Relaxed structures: Al(001) on Al2O3(100) (β-gallia structure)

The metal film is strained to fit the substrate, and the learned potential PET-MAD placed it. DFT then relaxed the substrate's upper half and the film's two nearest planes, with the rest of the film rigid.

The substrate's slab alone (40 Al and 60 O atoms), relaxed in r2SCAN+rVV10:
100
Lattice="2.9048 5.6114 0 -11.6193 5.6114 0 0 0 30.2095" pbc="T T F"
O 0 0.238 5.529
O -2.905 2.686 5.5
O 0 2.686 5.5
O -8.714 5.85 5.529
O -5.81 5.85 5.529
O -2.905 5.85 5.529
O 0 5.85 5.529
O -8.714 8.297 5.5
O -5.81 8.297 5.5
O -2.905 8.297 5.5
Al -1.452 1.467 5.748
Al -10.167 7.078 5.748
Al -7.262 7.078 5.748
Al -4.357 7.078 5.748
Al -1.452 7.078 5.748
Al -8.715 4.261 6.349
Al -5.81 4.261 6.349
Al -2.905 4.261 6.349
Al 0 4.261 6.349
Al -8.715 9.873 6.349
O -7.262 4.24 7.364
O -4.357 4.24 7.364
O -1.453 4.24 7.364
O 1.452 4.24 7.364
O -7.262 9.852 7.364
O -1.453 1.496 7.562
O -10.167 7.108 7.562
O -7.262 7.108 7.562
O -4.357 7.108 7.562
O -1.453 7.108 7.562
Al -2.905 1.459 8.522
Al 0 1.459 8.522
Al -8.715 7.07 8.522
Al -5.81 7.07 8.522
Al -2.905 7.07 8.522
Al -7.262 4.338 9.262
Al -4.357 4.338 9.262
Al -1.452 4.338 9.262
Al 1.452 4.338 9.262
O -8.714 5.516 9.298
O -5.81 5.516 9.298
O -2.905 5.516 9.298
O 0 5.516 9.298
Al -7.262 9.95 9.262
O -8.714 11.127 9.298
O -5.81 2.982 9.437
O -2.905 2.982 9.437
O 0 2.982 9.437
O -8.714 8.594 9.437
O -5.81 8.594 9.437
O -7.262 4.164 11.191
O -4.357 4.164 11.191
O -1.453 4.164 11.191
O 1.452 4.164 11.191
O -7.262 9.776 11.191
O -1.453 1.654 11.305
O -10.167 7.266 11.305
O -7.263 7.266 11.305
O -4.358 7.266 11.305
O -1.453 7.266 11.305
Al -5.81 2.824 11.384
Al -2.905 2.824 11.384
Al -0.001 2.824 11.384
Al -8.715 8.435 11.384
Al -5.81 8.435 11.384
Al -10.167 5.706 12.082
Al -7.262 5.706 12.082
Al -4.357 5.706 12.082
Al -1.452 5.706 12.082
Al 1.453 5.706 12.082
O 0 0.058 13.048
O -8.714 5.669 13.048
O -5.809 5.669 13.048
O -2.904 5.669 13.048
O 0 5.669 13.048
O -5.81 2.916 13.268
O -2.905 2.916 13.268
O -0.001 2.916 13.268
O -8.715 8.527 13.268
O -5.81 8.527 13.268
Al -4.358 2.897 14.28
Al -1.453 2.897 14.28
Al 1.452 2.897 14.28
Al -7.263 8.509 14.28
Al -4.358 8.509 14.28
Al 0 0.082 14.865
Al -8.715 5.693 14.865
Al -5.81 5.693 14.865
Al -2.905 5.693 14.865
Al 0 5.693 14.865
O -1.453 1.308 15.093
O -7.262 4.475 15.118
O -4.357 4.475 15.118
O -1.452 4.475 15.118
O 1.452 4.475 15.118
O -10.167 6.919 15.093
O -7.262 6.919 15.093
O -4.357 6.919 15.093
O -1.453 6.919 15.093
O -7.262 10.086 15.118

The strained film alone (40 Al atoms), relaxed in r2SCAN+rVV10:
40
Lattice="2.9048 5.6114 0 -11.6193 5.6114 0 0 0 30.2095" pbc="T T F"
Al -0.049 2.727 17.342
Al -4.116 3.288 17.342
Al 2.275 4.41 17.342
Al -1.792 4.972 17.342
Al -5.859 5.533 17.342
Al -9.925 6.094 17.342
Al 0.532 6.655 17.342
Al -3.535 7.216 17.342
Al -7.602 7.777 17.342
Al -5.278 9.461 17.342
Al -0.339 0.763 19.35
Al -2.082 3.008 19.35
Al -6.149 3.569 19.35
Al 0.242 4.691 19.35
Al -3.825 5.252 19.35
Al -7.892 5.813 19.35
Al -1.501 6.936 19.35
Al -5.568 7.497 19.35
Al -9.635 8.058 19.35
Al -7.311 9.741 19.35
Al -0.047 2.727 21.33
Al -4.114 3.288 21.33
Al 2.276 4.411 21.33
Al -1.79 4.972 21.33
Al -5.857 5.533 21.33
Al -9.924 6.094 21.33
Al 0.534 6.655 21.33
Al -3.533 7.216 21.33
Al -7.6 7.777 21.33
Al -5.276 9.461 21.33
Al -0.338 0.763 23.324
Al -2.081 3.008 23.324
Al -6.147 3.569 23.324
Al 0.243 4.691 23.324
Al -3.824 5.252 23.324
Al -7.89 5.813 23.324
Al -1.5 6.936 23.324
Al -5.567 7.497 23.324
Al -9.633 8.058 23.324
Al -7.309 9.741 23.324
